Relaxed structures: Si0.375Ge0.625/Si0.125Ge0.875 on Ge(001)

Each layer is strained to the substrate's lattice, and an alloy is one quasirandom cell.

A superlattice of the two layers (Ge69Si27), relaxed in r2SCAN:
96
Lattice="7.9903 0 0 0 7.9903 0 0 0 33.2807" pbc="T T T"
Si 3.99 3.972 0.622
Si 4.02 0.026 0.674
Si 0.006 4.006 0.661
Si 7.967 7.982 0.701
Si 5.987 0.023 2.019
Ge 2.008 4.026 2.006
Ge 5.984 3.972 1.997
Ge 2.006 7.962 2.028
Ge 1.996 2.007 3.399
Si 5.994 1.977 3.365
Si 2.03 5.985 3.416
Ge 5.962 6.016 3.392
Ge 4.031 2 4.756
Ge 7.954 2.001 4.769
Ge 0.026 5.988 4.771
Si 3.973 5.99 4.768
Ge 3.991 7.968 6.141
Ge 0.006 0.002 6.182
Ge 4.023 4.018 6.161
Ge 7.965 3.993 6.202
Ge 2.014 0.028 7.59
Ge 2.013 3.969 7.587
Si 5.98 4.003 7.561
Ge 5.979 7.981 7.562
Ge 5.961 2.027 8.942
Si 2.031 1.998 8.976
Ge 2.026 5.995 8.985
Ge 5.962 5.962 8.952
Ge 0.023 2.001 10.331
Si 3.976 2.003 10.333
Si 4.009 5.988 10.356
Ge 7.975 5.99 10.356
Si 4.024 0.005 11.652
Si 7.964 0.002 11.699
Si 0.002 3.995 11.697
Si 3.994 3.992 11.659
Si 5.983 0.026 13.014
Ge 2.004 4.027 13.037
Ge 5.987 3.965 13.04
Ge 2.01 7.959 13.012
Ge 1.999 1.988 14.402
Si 5.991 1.957 14.39
Si 2.022 6.002 14.424
Ge 5.968 6.032 14.405
Ge 4.022 1.982 15.772
Ge 7.963 1.955 15.787
Ge 0.027 6.031 15.795
Si 3.97 6.005 15.767
Ge 4 4.025 17.136
Si 0.025 0.004 17.202
Ge 7.983 3.988 17.166
Ge 3.966 7.958 17.177
Si 1.977 0.005 18.553
Ge 2.005 3.989 18.558
Ge 5.983 4.003 18.571
Ge 6.012 7.982 18.553
Ge 1.988 6.02 19.94
Ge 2.026 1.968 19.96
Ge 5.961 1.993 19.976
Ge 5.998 5.997 19.98
Ge 0.001 1.995 21.359
Si 3.99 1.991 21.361
Ge 0.007 5.995 21.385
Ge 3.985 6.001 21.364
Ge 0 0.011 22.788
Ge 3.993 0.03 22.755
Ge 0.003 3.984 22.784
Ge 3.989 3.967 22.751
Ge 2.006 0.012 24.185
Ge 5.982 0.011 24.185
Ge 2.002 3.983 24.192
Ge 5.986 3.984 24.192
Ge 2.023 1.994 25.621
Ge 5.968 1.99 25.628
Ge 1.998 5.997 25.587
Ge 5.992 6.001 25.594
Ge 0.006 1.968 27.022
Si 3.99 1.993 27.001
Ge 0.005 6.024 27.021
Ge 3.991 5.997 27
Si 0.027 0.007 28.42
Ge 3.967 0.03 28.395
Ge 0.003 3.99 28.406
Ge 3.992 3.966 28.378
Si 1.978 0.009 29.773
Ge 6.014 0.014 29.772
Ge 2.005 3.987 29.811
Ge 5.985 3.981 29.8
Ge 2.017 1.957 31.198
Ge 5.973 1.989 31.226
Ge 1.999 6.034 31.17
Ge 5.99 6.001 31.173
Ge 0.008 1.987 32.621
Si 3.988 1.981 32.597
Ge 4.001 6.012 32.593
Ge 7.984 6.005 32.593
